Relaxed structures from a DFT study of an adlayer of atomic H on Si/Ti-terminated C54-TiSi2(131) (axes a < b < c)

They can include metastable forms and reference structures, such as a clean host or a free molecule. Learned potentials proposed many of the starting structures, and made any amorphous part.

A slab (H6Si48Ti24), relaxed in rev-vdW-DF2 with the first 36 atoms held:
78
Lattice="11.2998 0 0 -0.3276 9.7828 0 0 0 22.5" pbc="T T F"
Ti 2.534 0.134 6.02
Si -0.004 1.211 6
Si 8.731 2.317 6.04
Ti 6.192 3.394 6.02
Si 3.653 4.472 6
Si 1.088 5.578 6.04
Ti 9.849 6.655 6.02
Si 7.311 7.733 6
Si 4.746 8.839 6.04
Si 6.667 0.95 6.576
Si 4.103 2.057 6.615
Ti 1.564 3.134 6.596
Si 10.325 4.211 6.576
Si 7.76 5.317 6.615
Ti 5.221 6.395 6.596
Si 2.682 7.472 6.576
Si 0.117 8.578 6.615
Ti 8.879 9.656 6.596
Si 4.083 0.167 8.302
Si 1.518 1.274 8.342
Ti 10.279 2.351 8.322
Si 7.74 3.428 8.302
Si 5.175 4.535 8.342
Ti 2.636 5.612 8.322
Si 0.098 6.689 8.302
Si 8.832 7.796 8.342
Ti 6.294 8.873 8.322
Si 8.189 1.013 8.918
Ti 5.651 2.09 8.898
Si 3.112 3.168 8.878
Si 0.547 4.274 8.918
Ti 9.308 5.351 8.898
Si 6.769 6.428 8.878
Si 4.204 7.535 8.918
Ti 1.666 8.612 8.898
Si 10.427 9.69 8.878
Ti 3.051 1.302 10.623
Si 0.511 2.42 10.646
Ti 6.696 4.568 10.621
Si 4.187 5.662 10.615
Si 7.834 8.931 10.63
Si 5.589 0.248 10.662
Si 9.248 3.495 10.654
Si 1.605 6.779 10.677
Ti 10.352 7.847 10.692
Si 10.839 5.363 11.15
Si 7.202 2.124 11.188
Si 8.252 6.516 11.186
Si 3.208 8.641 11.162
Si 0.641 9.768 11.186
Ti 9.732 1.057 11.3
Si 4.6 3.252 11.25
Ti 2.087 4.336 11.274
Ti 5.739 7.6 11.293
Si 4.61 1.299 12.845
Si 8.19 4.589 12.813
Ti 7.107 0.22 12.914
Si 2.114 2.404 12.899
Ti 3.144 6.774 12.911
Si 0.585 7.907 12.94
Si 5.675 5.749 12.975
Ti 10.768 3.607 13.105
Si 9.355 9.018 13.055
Si 0.103 1.057 13.45
Si 8.525 2.222 13.449
Si 3.8 4.3 13.392
Si 1.05 5.533 13.427
Ti 9.843 6.451 13.402
Si 7.442 7.494 13.358
Ti 2.198 9.779 13.414
Ti 6.135 3.274 13.453
Si 4.622 8.74 13.513
H 9.916 4.803 14.338
H 0.792 4.202 14.351
H 10.859 2.183 14.489
H 2.196 6.064 14.477
H 5.839 9.213 14.485
H 4.541 3.678 14.675

A slab (H9Si48Ti24), relaxed in rev-vdW-DF2 with the first 36 atoms held:
81
Lattice="11.2998 0 0 -0.3276 9.7828 0 0 0 22.5" pbc="T T F"
Ti 2.534 0.134 6.02
Si -0.004 1.211 6
Si 8.731 2.317 6.04
Ti 6.192 3.394 6.02
Si 3.653 4.472 6
Si 1.088 5.578 6.04
Ti 9.849 6.655 6.02
Si 7.311 7.733 6
Si 4.746 8.839 6.04
Si 6.667 0.95 6.576
Si 4.103 2.057 6.615
Ti 1.564 3.134 6.596
Si 10.325 4.211 6.576
Si 7.76 5.317 6.615
Ti 5.221 6.395 6.596
Si 2.682 7.472 6.576
Si 0.117 8.578 6.615
Ti 8.879 9.656 6.596
Si 4.083 0.167 8.302
Si 1.518 1.274 8.342
Ti 10.279 2.351 8.322
Si 7.74 3.428 8.302
Si 5.175 4.535 8.342
Ti 2.636 5.612 8.322
Si 0.098 6.689 8.302
Si 8.832 7.796 8.342
Ti 6.294 8.873 8.322
Si 8.189 1.013 8.918
Ti 5.651 2.09 8.898
Si 3.112 3.168 8.878
Si 0.547 4.274 8.918
Ti 9.308 5.351 8.898
Si 6.769 6.428 8.878
Si 4.204 7.535 8.918
Ti 1.666 8.612 8.898
Si 10.427 9.69 8.878
Ti 3.046 1.294 10.599
Si 0.518 2.427 10.632
Ti 6.672 4.567 10.638
Si 4.176 5.676 10.639
Ti 10.343 7.837 10.624
Si 7.829 8.933 10.634
Si 5.598 0.244 10.674
Si 9.256 3.497 10.668
Si 1.594 6.772 10.679
Si 3.204 8.651 11.147
Si 7.215 2.113 11.161
Si 4.625 3.204 11.181
Si 10.84 5.392 11.157
Si 0.628 9.761 11.21
Ti 9.752 1.05 11.293
Ti 2.103 4.335 11.329
Si 8.245 6.514 11.258
Ti 5.752 7.577 11.33
Si 8.199 4.572 12.803
Si 0.546 7.84 12.808
Si 4.516 1.403 12.911
Si 2.083 2.408 12.862
Ti 7.109 0.27 12.972
Ti 10.752 3.587 13.007
Ti 3.104 6.875 12.957
Si 5.667 5.703 13.085
Si 9.42 8.998 13.054
Si 8.615 2.227 13.426
Ti 6.217 3.213 13.374
Ti 9.85 6.436 13.449
Si 7.493 7.582 13.422
Si 4.644 8.795 13.446
Ti 2.192 9.767 13.4
Si 0.117 1.099 13.506
Si 3.741 4.285 13.513
Si 1.033 5.515 13.475
H 6.035 1.489 14.031
H 2.02 8.051 14.079
H 9.871 4.726 14.272
H 10.967 2.275 14.521
H 2.116 6.116 14.505
H 5.836 9.223 14.485
H 1.005 0.326 14.619
H 8.228 6.827 14.625
H 3.455 4.137 14.99

A slab (H9Si48Ti24), relaxed in rev-vdW-DF2 with the first 36 atoms held:
81
Lattice="11.2998 0 0 -0.3276 9.7828 0 0 0 22.5" pbc="T T F"
Ti 2.534 0.134 6.02
Si -0.004 1.211 6
Si 8.731 2.317 6.04
Ti 6.192 3.394 6.02
Si 3.653 4.472 6
Si 1.088 5.578 6.04
Ti 9.849 6.655 6.02
Si 7.311 7.733 6
Si 4.746 8.839 6.04
Si 6.667 0.95 6.576
Si 4.103 2.057 6.615
Ti 1.564 3.134 6.596
Si 10.325 4.211 6.576
Si 7.76 5.317 6.615
Ti 5.221 6.395 6.596
Si 2.682 7.472 6.576
Si 0.117 8.578 6.615
Ti 8.879 9.656 6.596
Si 4.083 0.167 8.302
Si 1.518 1.274 8.342
Ti 10.279 2.351 8.322
Si 7.74 3.428 8.302
Si 5.175 4.535 8.342
Ti 2.636 5.612 8.322
Si 0.098 6.689 8.302
Si 8.832 7.796 8.342
Ti 6.294 8.873 8.322
Si 8.189 1.013 8.918
Ti 5.651 2.09 8.898
Si 3.112 3.168 8.878
Si 0.547 4.274 8.918
Ti 9.308 5.351 8.898
Si 6.769 6.428 8.878
Si 4.204 7.535 8.918
Ti 1.666 8.612 8.898
Si 10.427 9.69 8.878
Ti 3.068 1.301 10.602
Si 0.518 2.425 10.632
Si 4.173 5.668 10.636
Si 7.832 8.933 10.635
Si 5.598 0.232 10.657
Si 9.246 3.518 10.668
Ti 6.688 4.586 10.678
Si 1.585 6.766 10.67
Ti 10.361 7.841 10.65
Si 7.179 2.113 11.119
Si 3.176 8.642 11.125
Si 0.949 0.017 11.234
Si 4.613 3.233 11.184
Si 10.822 5.375 11.155
Ti 9.727 1.072 11.265
Ti 2.1 4.335 11.318
Si 8.257 6.527 11.261
Ti 5.737 7.566 11.305
Ti 7.132 0.289 12.943
Si 4.54 1.435 12.944
Si 2.095 2.41 12.85
Si 8.24 4.65 12.923
Ti 3.119 6.835 12.921
Si 0.577 7.903 12.851
Ti 10.832 3.529 12.971
Si 9.414 9.041 13.003
Si 5.688 5.707 13.072
Si 8.68 2.322 13.286
Si 4.655 8.857 13.266
Ti 6.236 3.23 13.359
Si 0.986 5.538 13.393
Ti 9.82 6.581 13.444
Si 7.484 7.621 13.417
Ti 2.206 9.768 13.415
Si 0.209 1.069 13.493
Si 3.764 4.304 13.516
H 7.407 1.748 14.284
H 3.487 8.215 14.331
H 9.767 2.73 14.437
H 0.531 4.349 14.438
H 2.121 6.117 14.423
H 5.794 9.252 14.402
H 1.049 0.428 14.718
H 8.286 6.949 14.656
H 3.49 4.133 14.994

A slab (H9Si48Ti24), relaxed in rev-vdW-DF2 with the first 36 atoms held:
81
Lattice="11.2998 0 0 -0.3276 9.7828 0 0 0 22.5" pbc="T T F"
Ti 2.534 0.134 6.02
Si -0.004 1.211 6
Si 8.731 2.317 6.04
Ti 6.192 3.394 6.02
Si 3.653 4.472 6
Si 1.088 5.578 6.04
Ti 9.849 6.655 6.02
Si 7.311 7.733 6
Si 4.746 8.839 6.04
Si 6.667 0.95 6.576
Si 4.103 2.057 6.615
Ti 1.564 3.134 6.596
Si 10.325 4.211 6.576
Si 7.76 5.317 6.615
Ti 5.221 6.395 6.596
Si 2.682 7.472 6.576
Si 0.117 8.578 6.615
Ti 8.879 9.656 6.596
Si 4.083 0.167 8.302
Si 1.518 1.274 8.342
Ti 10.279 2.351 8.322
Si 7.74 3.428 8.302
Si 5.175 4.535 8.342
Ti 2.636 5.612 8.322
Si 0.098 6.689 8.302
Si 8.832 7.796 8.342
Ti 6.294 8.873 8.322
Si 8.189 1.013 8.918
Ti 5.651 2.09 8.898
Si 3.112 3.168 8.878
Si 0.547 4.274 8.918
Ti 9.308 5.351 8.898
Si 6.769 6.428 8.878
Si 4.204 7.535 8.918
Ti 1.666 8.612 8.898
Si 10.427 9.69 8.878
Ti 3.04 1.308 10.613
Si 0.517 2.411 10.646
Ti 6.704 4.552 10.586
Si 4.182 5.674 10.637
Ti 10.348 7.832 10.609
Si 7.832 8.933 10.633
Si 5.591 0.254 10.683
Si 9.258 3.495 10.666
Si 1.605 6.759 10.681
Si 7.209 2.119 11.176
Si 4.627 3.222 11.212
Si 10.861 5.384 11.171
Si 8.256 6.501 11.232
Si 3.205 8.644 11.154
Si 0.625 9.757 11.21
Ti 9.747 1.048 11.296
Ti 2.11 4.307 11.288
Ti 5.755 7.586 11.315
Si 4.542 1.302 12.833
Si 8.198 4.556 12.79
Si 0.541 7.825 12.805
Si 5.793 5.677 12.91
Ti 7.096 0.281 12.979
Si 2.136 2.437 12.968
Ti 10.743 3.548 13.011
Ti 3.099 6.84 13
Si 9.439 8.992 13.036
Ti 6.161 3.239 13.411
Si 0.975 5.496 13.421
Ti 9.823 6.434 13.442
Si 7.508 7.603 13.403
Ti 2.192 9.708 13.438
Si 0.147 1.082 13.488
Si 8.584 2.228 13.456
Si 3.8 4.365 13.476
Si 4.667 8.755 13.469
H 5.975 1.495 14.046
H 9.875 4.713 14.26
H 2.212 7.991 14.262
H 10.897 2.229 14.501
H 3.316 5.541 14.49
H 5.827 9.234 14.511
H 0.994 0.311 14.635
H 4.634 3.604 14.636
H 8.173 6.866 14.647

A slab (H9Si48Ti24), relaxed in rev-vdW-DF2 with the first 36 atoms held:
81
Lattice="11.2998 0 0 -0.3276 9.7828 0 0 0 22.5" pbc="T T F"
Ti 2.534 0.134 6.02
Si -0.004 1.211 6
Si 8.731 2.317 6.04
Ti 6.192 3.394 6.02
Si 3.653 4.472 6
Si 1.088 5.578 6.04
Ti 9.849 6.655 6.02
Si 7.311 7.733 6
Si 4.746 8.839 6.04
Si 6.667 0.95 6.576
Si 4.103 2.057 6.615
Ti 1.564 3.134 6.596
Si 10.325 4.211 6.576
Si 7.76 5.317 6.615
Ti 5.221 6.395 6.596
Si 2.682 7.472 6.576
Si 0.117 8.578 6.615
Ti 8.879 9.656 6.596
Si 4.083 0.167 8.302
Si 1.518 1.274 8.342
Ti 10.279 2.351 8.322
Si 7.74 3.428 8.302
Si 5.175 4.535 8.342
Ti 2.636 5.612 8.322
Si 0.098 6.689 8.302
Si 8.832 7.796 8.342
Ti 6.294 8.873 8.322
Si 8.189 1.013 8.918
Ti 5.651 2.09 8.898
Si 3.112 3.168 8.878
Si 0.547 4.274 8.918
Ti 9.308 5.351 8.898
Si 6.769 6.428 8.878
Si 4.204 7.535 8.918
Ti 1.666 8.612 8.898
Si 10.427 9.69 8.878
Ti 3.057 1.308 10.618
Si 0.518 2.427 10.633
Ti 6.68 4.576 10.647
Si 4.18 5.671 10.634
Ti 10.364 7.848 10.642
Si 7.828 8.926 10.641
Si 5.59 0.229 10.664
Si 9.266 3.504 10.675
Si 1.586 6.77 10.669
Si 7.185 2.106 11.131
Si 3.175 8.654 11.129
Si 4.619 3.226 11.175
Si 10.842 5.391 11.155
Si 8.261 6.525 11.246
Si 0.631 9.782 11.211
Ti 9.742 1.04 11.28
Ti 2.102 4.344 11.314
Ti 5.751 7.564 11.334
Si 8.174 4.634 12.845
Si 0.592 7.866 12.844
Ti 7.121 0.251 12.947
Si 4.53 1.438 12.945
Si 2.077 2.431 12.857
Ti 3.149 6.845 12.905
Ti 10.775 3.603 13.027
Si 9.451 8.985 13.021
Si 5.694 5.696 13.089
Si 8.63 2.297 13.242
Si 4.638 8.868 13.286
Ti 2.5 0.021 13.414
Ti 6.218 3.216 13.368
Si 0.144 1.09 13.519
Si 3.764 4.295 13.512
Si 1.059 5.554 13.46
Ti 9.873 6.433 13.457
Si 7.518 7.591 13.473
H 7.371 1.717 14.26
H 9.931 4.735 14.319
H 3.502 8.197 14.333
H 5.777 9.251 14.417
H 10.918 2.255 14.517
H 2.183 6.166 14.453
H 1.058 0.39 14.686
H 8.278 6.861 14.677
H 3.487 4.139 14.991

A slab (H12Si48Ti24), relaxed in rev-vdW-DF2 with the first 36 atoms held:
84
Lattice="11.2998 0 0 -0.3276 9.7828 0 0 0 22.5" pbc="T T F"
Ti 2.534 0.134 6.02
Si -0.004 1.211 6
Si 8.731 2.317 6.04
Ti 6.192 3.394 6.02
Si 3.653 4.472 6
Si 1.088 5.578 6.04
Ti 9.849 6.655 6.02
Si 7.311 7.733 6
Si 4.746 8.839 6.04
Si 6.667 0.95 6.576
Si 4.103 2.057 6.615
Ti 1.564 3.134 6.596
Si 10.325 4.211 6.576
Si 7.76 5.317 6.615
Ti 5.221 6.395 6.596
Si 2.682 7.472 6.576
Si 0.117 8.578 6.615
Ti 8.879 9.656 6.596
Si 4.083 0.167 8.302
Si 1.518 1.274 8.342
Ti 10.279 2.351 8.322
Si 7.74 3.428 8.302
Si 5.175 4.535 8.342
Ti 2.636 5.612 8.322
Si 0.098 6.689 8.302
Si 8.832 7.796 8.342
Ti 6.294 8.873 8.322
Si 8.189 1.013 8.918
Ti 5.651 2.09 8.898
Si 3.112 3.168 8.878
Si 0.547 4.274 8.918
Ti 9.308 5.351 8.898
Si 6.769 6.428 8.878
Si 4.204 7.535 8.918
Ti 1.666 8.612 8.898
Si 10.427 9.69 8.878
Ti 3.054 1.301 10.624
Si 0.502 2.418 10.621
Ti 6.713 4.548 10.594
Si 4.166 5.683 10.622
Si 7.8 8.943 10.591
Si 5.591 0.245 10.675
Si 9.244 3.501 10.677
Si 1.608 6.761 10.663
Ti 10.353 7.832 10.662
Si 0.933 0.015 11.249
Si 7.184 2.109 11.21
Si 4.602 3.267 11.189
Si 10.847 5.368 11.188
Si 8.225 6.521 11.24
Si 3.218 8.636 11.203
Ti 9.732 1.062 11.338
Ti 2.081 4.33 11.253
Ti 5.734 7.585 11.3
Si 0.699 7.829 12.701
Si 4.589 1.382 12.79
Si 8.241 4.625 12.784
Si 2.038 2.476 12.903
Si 5.711 5.665 12.881
Si 9.244 8.948 12.905
Ti 7.081 0.241 12.981
Ti 10.727 3.519 12.977
Ti 3.103 6.742 12.973
Si 3.714 4.232 13.349
Ti 2.501 0.04 13.444
Si 0.138 1.096 13.369
Ti 9.826 6.601 13.435
Si 7.36 7.553 13.412
Ti 6.162 3.291 13.471
Si 8.476 2.3 13.691
Si 0.827 5.567 13.716
Si 4.486 8.847 13.683
H 9.959 8.364 14.25
H 8.213 0.833 14.414
H 0.597 4.085 14.387
H 4.261 7.372 14.37
H 0.736 0.374 14.637
H 9.737 2.79 14.575
H 2.091 6.04 14.588
H 5.741 9.34 14.578
H 8.045 6.966 14.698
H 7.429 3.022 14.826
H 11.054 6.248 14.823
H 3.392 9.48 14.84

A slab (H12Si48Ti24), relaxed in rev-vdW-DF2 with the first 36 atoms held:
84
Lattice="11.2998 0 0 -0.3276 9.7828 0 0 0 22.5" pbc="T T F"
Ti 2.534 0.134 6.02
Si -0.004 1.211 6
Si 8.731 2.317 6.04
Ti 6.192 3.394 6.02
Si 3.653 4.472 6
Si 1.088 5.578 6.04
Ti 9.849 6.655 6.02
Si 7.311 7.733 6
Si 4.746 8.839 6.04
Si 6.667 0.95 6.576
Si 4.103 2.057 6.615
Ti 1.564 3.134 6.596
Si 10.325 4.211 6.576
Si 7.76 5.317 6.615
Ti 5.221 6.395 6.596
Si 2.682 7.472 6.576
Si 0.117 8.578 6.615
Ti 8.879 9.656 6.596
Si 4.083 0.167 8.302
Si 1.518 1.274 8.342
Ti 10.279 2.351 8.322
Si 7.74 3.428 8.302
Si 5.175 4.535 8.342
Ti 2.636 5.612 8.322
Si 0.098 6.689 8.302
Si 8.832 7.796 8.342
Ti 6.294 8.873 8.322
Si 8.189 1.013 8.918
Ti 5.651 2.09 8.898
Si 3.112 3.168 8.878
Si 0.547 4.274 8.918
Ti 9.308 5.351 8.898
Si 6.769 6.428 8.878
Si 4.204 7.535 8.918
Ti 1.666 8.612 8.898
Si 10.427 9.69 8.878
Ti 3.058 1.296 10.605
Si 0.517 2.412 10.598
Si 9.267 3.474 10.627
Si 4.153 5.686 10.61
Ti 10.364 7.822 10.621
Si 7.823 8.946 10.621
Si 5.585 0.248 10.685
Ti 6.661 4.581 10.672
Si 1.584 6.773 10.673
Si 3.17 8.652 11.135
Si 7.189 2.109 11.196
Si 4.596 3.228 11.169
Si 10.826 5.358 11.15
Si 8.242 6.537 11.224
Si 0.927 0.013 11.252
Ti 9.73 1.057 11.296
Ti 2.086 4.332 11.288
Ti 5.746 7.578 11.374
Si 8.274 4.543 12.63
Si 2.089 2.401 12.828
Si 0.563 7.875 12.842
Ti 3.106 6.851 12.919
Si 9.441 8.972 12.946
Ti 7.168 0.286 12.977
Si 4.548 1.465 12.96
Si 5.521 5.685 13.013
Ti 10.708 3.617 13.119
Si 4.639 8.898 13.315
Ti 2.498 0.006 13.406
Si 0.142 1.118 13.435
Si 1.026 5.51 13.418
Ti 9.825 6.479 13.395
Si 7.506 7.638 13.352
Ti 6.206 3.339 13.455
Si 3.652 4.266 13.492
Si 8.489 2.309 13.712
H 9.881 4.856 14.301
H 6.288 5.089 14.326
H 3.441 8.235 14.336
H 8.272 0.842 14.431
H 0.743 4.212 14.412
H 2.118 6.162 14.444
H 8.116 6.763 14.524
H 5.738 9.292 14.458
H 9.759 2.756 14.613
H 0.881 0.424 14.668
H 7.446 3.041 14.818
H 3.42 4.137 14.982

A slab (H12Si48Ti24), relaxed in rev-vdW-DF2 with the first 36 atoms held:
84
Lattice="11.2998 0 0 -0.3276 9.7828 0 0 0 22.5" pbc="T T F"
Ti 2.534 0.134 6.02
Si -0.004 1.211 6
Si 8.731 2.317 6.04
Ti 6.192 3.394 6.02
Si 3.653 4.472 6
Si 1.088 5.578 6.04
Ti 9.849 6.655 6.02
Si 7.311 7.733 6
Si 4.746 8.839 6.04
Si 6.667 0.95 6.576
Si 4.103 2.057 6.615
Ti 1.564 3.134 6.596
Si 10.325 4.211 6.576
Si 7.76 5.317 6.615
Ti 5.221 6.395 6.596
Si 2.682 7.472 6.576
Si 0.117 8.578 6.615
Ti 8.879 9.656 6.596
Si 4.083 0.167 8.302
Si 1.518 1.274 8.342
Ti 10.279 2.351 8.322
Si 7.74 3.428 8.302
Si 5.175 4.535 8.342
Ti 2.636 5.612 8.322
Si 0.098 6.689 8.302
Si 8.832 7.796 8.342
Ti 6.294 8.873 8.322
Si 8.189 1.013 8.918
Ti 5.651 2.09 8.898
Si 3.112 3.168 8.878
Si 0.547 4.274 8.918
Ti 9.308 5.351 8.898
Si 6.769 6.428 8.878
Si 4.204 7.535 8.918
Ti 1.666 8.612 8.898
Si 10.427 9.69 8.878
Si 0.486 2.425 10.588
Si 4.141 5.69 10.592
Ti 10.368 7.829 10.631
Si 7.815 8.931 10.618
Si 5.59 0.22 10.655
Ti 3.039 1.307 10.654
Si 9.24 3.53 10.679
Ti 6.7 4.589 10.685
Si 1.601 6.768 10.691
Si 7.167 2.112 11.128
Si 0.932 0.005 11.18
Ti 9.709 1.072 11.249
Si 4.575 3.278 11.23
Si 10.851 5.387 11.204
Si 3.196 8.629 11.201
Ti 2.077 4.311 11.313
Si 8.26 6.535 11.261
Ti 5.744 7.574 11.326
Si 4.681 1.307 12.694
Si 8.328 4.586 12.821
Si 0.625 7.913 12.805
Si 1.913 2.408 12.916
Ti 10.786 3.496 12.944
Si 5.6 5.71 12.923
Si 9.338 9.011 12.911
Ti 7.071 0.283 12.974
Ti 3.105 6.788 12.998
Si 0.031 0.96 13.345
Si 3.696 4.344 13.306
Ti 2.532 0.074 13.438
Si 8.623 2.232 13.378
Ti 6.144 3.339 13.38
Si 7.44 7.632 13.374
Ti 9.815 6.581 13.463
Si 0.817 5.604 13.694
Si 4.495 8.827 13.713
H 2.594 1.825 14.274
H 6.272 5.064 14.274
H 8.085 1.078 14.428
H 9.778 2.711 14.444
H 0.611 4.102 14.363
H 4.242 7.36 14.438
H 4.381 3.528 14.483
H 2.091 6.052 14.58
H 5.766 9.325 14.576
H 8.026 6.927 14.655
H 3.453 9.573 14.811
H 11.038 6.233 14.859

A slab (H12Si48Ti24), relaxed in rev-vdW-DF2 with the first 36 atoms held:
84
Lattice="11.2998 0 0 -0.3276 9.7828 0 0 0 22.5" pbc="T T F"
Ti 2.534 0.134 6.02
Si -0.004 1.211 6
Si 8.731 2.317 6.04
Ti 6.192 3.394 6.02
Si 3.653 4.472 6
Si 1.088 5.578 6.04
Ti 9.849 6.655 6.02
Si 7.311 7.733 6
Si 4.746 8.839 6.04
Si 6.667 0.95 6.576
Si 4.103 2.057 6.615
Ti 1.564 3.134 6.596
Si 10.325 4.211 6.576
Si 7.76 5.317 6.615
Ti 5.221 6.395 6.596
Si 2.682 7.472 6.576
Si 0.117 8.578 6.615
Ti 8.879 9.656 6.596
Si 4.083 0.167 8.302
Si 1.518 1.274 8.342
Ti 10.279 2.351 8.322
Si 7.74 3.428 8.302
Si 5.175 4.535 8.342
Ti 2.636 5.612 8.322
Si 0.098 6.689 8.302
Si 8.832 7.796 8.342
Ti 6.294 8.873 8.322
Si 8.189 1.013 8.918
Ti 5.651 2.09 8.898
Si 3.112 3.168 8.878
Si 0.547 4.274 8.918
Ti 9.308 5.351 8.898
Si 6.769 6.428 8.878
Si 4.204 7.535 8.918
Ti 1.666 8.612 8.898
Si 10.427 9.69 8.878
Ti 3.055 1.293 10.618
Si 0.522 2.413 10.591
Si 9.271 3.474 10.623
Si 4.155 5.686 10.601
Ti 10.363 7.821 10.621
Si 7.822 8.943 10.618
Si 5.577 0.254 10.703
Ti 6.669 4.574 10.658
Si 1.583 6.782 10.675
Si 3.174 8.64 11.143
Si 7.19 2.104 11.197
Si 4.597 3.228 11.176
Si 10.831 5.36 11.151
Si 8.238 6.537 11.222
Si 0.922 0.007 11.254
Ti 9.726 1.056 11.289
Ti 2.088 4.345 11.284
Ti 5.745 7.585 11.362
Si 8.275 4.538 12.621
Si 2.083 2.426 12.827
Ti 3.143 6.844 12.934
Si 0.571 7.886 12.866
Si 9.42 8.969 12.936
Ti 7.146 0.272 12.979
Si 4.553 1.459 12.959
Si 5.542 5.665 12.968
Ti 10.708 3.629 13.121
Si 7.489 7.628 13.345
Ti 2.468 0.056 13.415
Si 0.115 1.13 13.388
Ti 6.209 3.331 13.448
Si 1.038 5.526 13.429
Ti 9.825 6.482 13.393
Si 4.611 8.831 13.416
Si 3.661 4.267 13.487
Si 8.489 2.303 13.712
H 9.882 4.862 14.306
H 6.289 5.084 14.301
H 8.268 0.837 14.424
H 0.748 4.218 14.412
H 4.145 7.57 14.41
H 2.118 6.18 14.462
H 8.11 6.757 14.516
H 5.766 9.306 14.48
H 0.865 0.442 14.625
H 9.757 2.755 14.614
H 7.446 3.037 14.814
H 3.459 4.129 14.98

A slab (H15Si48Ti24), relaxed in rev-vdW-DF2 with the first 36 atoms held:
87
Lattice="11.2998 0 0 -0.3276 9.7828 0 0 0 22.5" pbc="T T F"
Ti 2.534 0.134 6.02
Si -0.004 1.211 6
Si 8.731 2.317 6.04
Ti 6.192 3.394 6.02
Si 3.653 4.472 6
Si 1.088 5.578 6.04
Ti 9.849 6.655 6.02
Si 7.311 7.733 6
Si 4.746 8.839 6.04
Si 6.667 0.95 6.576
Si 4.103 2.057 6.615
Ti 1.564 3.134 6.596
Si 10.325 4.211 6.576
Si 7.76 5.317 6.615
Ti 5.221 6.395 6.596
Si 2.682 7.472 6.576
Si 0.117 8.578 6.615
Ti 8.879 9.656 6.596
Si 4.083 0.167 8.302
Si 1.518 1.274 8.342
Ti 10.279 2.351 8.322
Si 7.74 3.428 8.302
Si 5.175 4.535 8.342
Ti 2.636 5.612 8.322
Si 0.098 6.689 8.302
Si 8.832 7.796 8.342
Ti 6.294 8.873 8.322
Si 8.189 1.013 8.918
Ti 5.651 2.09 8.898
Si 3.112 3.168 8.878
Si 0.547 4.274 8.918
Ti 9.308 5.351 8.898
Si 6.769 6.428 8.878
Si 4.204 7.535 8.918
Ti 1.666 8.612 8.898
Si 10.427 9.69 8.878
Si 0.479 2.423 10.584
Si 4.137 5.683 10.584
Si 7.794 8.944 10.584
Si 5.59 0.238 10.669
Ti 3.034 1.31 10.655
Si 9.247 3.5 10.669
Ti 6.692 4.571 10.655
Si 1.605 6.76 10.669
Ti 10.349 7.832 10.655
Si 0.912 0.017 11.24
Si 7.187 2.114 11.192
Si 4.569 3.277 11.24
Si 10.844 5.375 11.192
Si 8.227 6.538 11.238
Si 3.201 8.636 11.192
Ti 9.716 1.057 11.319
Ti 2.074 4.319 11.319
Ti 5.731 7.58 11.318
Si 4.679 1.319 12.705
Si 8.336 4.581 12.706
Si 0.695 7.842 12.704
Si 1.935 2.438 12.898
Si 5.594 5.699 12.9
Si 9.251 8.959 12.899
Ti 7.082 0.267 12.987
Ti 10.739 3.529 12.988
Ti 3.096 6.789 12.988
Ti 2.503 0.091 13.41
Si 0.04 1.089 13.361
Ti 6.16 3.351 13.41
Si 3.698 4.35 13.36
Ti 9.818 6.613 13.41
Si 7.356 7.608 13.361
Si 8.447 2.333 13.738
Si 0.806 5.595 13.736
Si 4.462 8.855 13.738
H 2.633 1.84 14.246
H 6.29 5.1 14.248
H 9.948 8.361 14.247
H 8.225 0.839 14.414
H 0.583 4.101 14.414
H 4.239 7.362 14.414
H 0.652 0.364 14.609
H 9.71 2.804 14.608
H 4.309 3.625 14.608
H 2.071 6.066 14.605
H 7.966 6.886 14.608
H 5.726 9.324 14.607
H 7.359 3.008 14.829
H 11.018 6.27 14.829
H 3.374 9.53 14.829

A slab (H15Si48Ti24), relaxed in rev-vdW-DF2 with the first 36 atoms held:
87
Lattice="11.2998 0 0 -0.3276 9.7828 0 0 0 22.5" pbc="T T F"
Ti 2.534 0.134 6.02
Si -0.004 1.211 6
Si 8.731 2.317 6.04
Ti 6.192 3.394 6.02
Si 3.653 4.472 6
Si 1.088 5.578 6.04
Ti 9.849 6.655 6.02
Si 7.311 7.733 6
Si 4.746 8.839 6.04
Si 6.667 0.95 6.576
Si 4.103 2.057 6.615
Ti 1.564 3.134 6.596
Si 10.325 4.211 6.576
Si 7.76 5.317 6.615
Ti 5.221 6.395 6.596
Si 2.682 7.472 6.576
Si 0.117 8.578 6.615
Ti 8.879 9.656 6.596
Si 4.083 0.167 8.302
Si 1.518 1.274 8.342
Ti 10.279 2.351 8.322
Si 7.74 3.428 8.302
Si 5.175 4.535 8.342
Ti 2.636 5.612 8.322
Si 0.098 6.689 8.302
Si 8.832 7.796 8.342
Ti 6.294 8.873 8.322
Si 8.189 1.013 8.918
Ti 5.651 2.09 8.898
Si 3.112 3.168 8.878
Si 0.547 4.274 8.918
Ti 9.308 5.351 8.898
Si 6.769 6.428 8.878
Si 4.204 7.535 8.918
Ti 1.666 8.612 8.898
Si 10.427 9.69 8.878
Si 5.602 0.213 10.638
Ti 3.023 1.303 10.623
Si 0.481 2.421 10.578
Si 4.137 5.686 10.586
Si 7.81 8.938 10.569
Si 9.234 3.525 10.688
Ti 6.696 4.577 10.679
Si 1.596 6.759 10.67
Ti 10.349 7.834 10.653
Si 0.912 0.014 11.229
Si 7.165 2.109 11.155
Si 4.565 3.271 11.218
Si 10.84 5.386 11.196
Si 3.201 8.628 11.191
Ti 9.716 1.069 11.319
Ti 2.078 4.316 11.306
Si 8.234 6.536 11.27
Ti 5.737 7.566 11.302
Si 4.604 1.268 12.619
Si 0.693 7.845 12.708
Si 8.334 4.587 12.821
Si 1.939 2.438 12.892
Si 5.579 5.706 12.901
Si 9.266 8.957 12.886
Ti 10.791 3.541 12.962
Ti 3.104 6.788 12.998
Ti 7.042 0.363 13.095
Si 0.066 1.079 13.349
Si 3.692 4.345 13.326
Ti 2.496 0.089 13.422
Ti 6.154 3.3 13.392
Ti 9.815 6.625 13.434
Si 7.337 7.649 13.363
Si 8.649 2.255 13.474
Si 0.811 5.615 13.735
Si 4.429 8.852 13.75
H 6.087 1.611 14.17
H 2.635 1.848 14.241
H 6.274 5.044 14.231
H 9.947 8.382 14.257
H 0.622 4.105 14.386
H 4.243 7.353 14.43
H 8.298 0.939 14.454
H 9.783 2.804 14.511
H 4.392 3.536 14.499
H 0.657 0.388 14.626
H 2.081 6.071 14.606
H 7.881 6.946 14.644
H 5.719 9.299 14.615
H 11.029 6.266 14.839
H 3.352 9.527 14.856
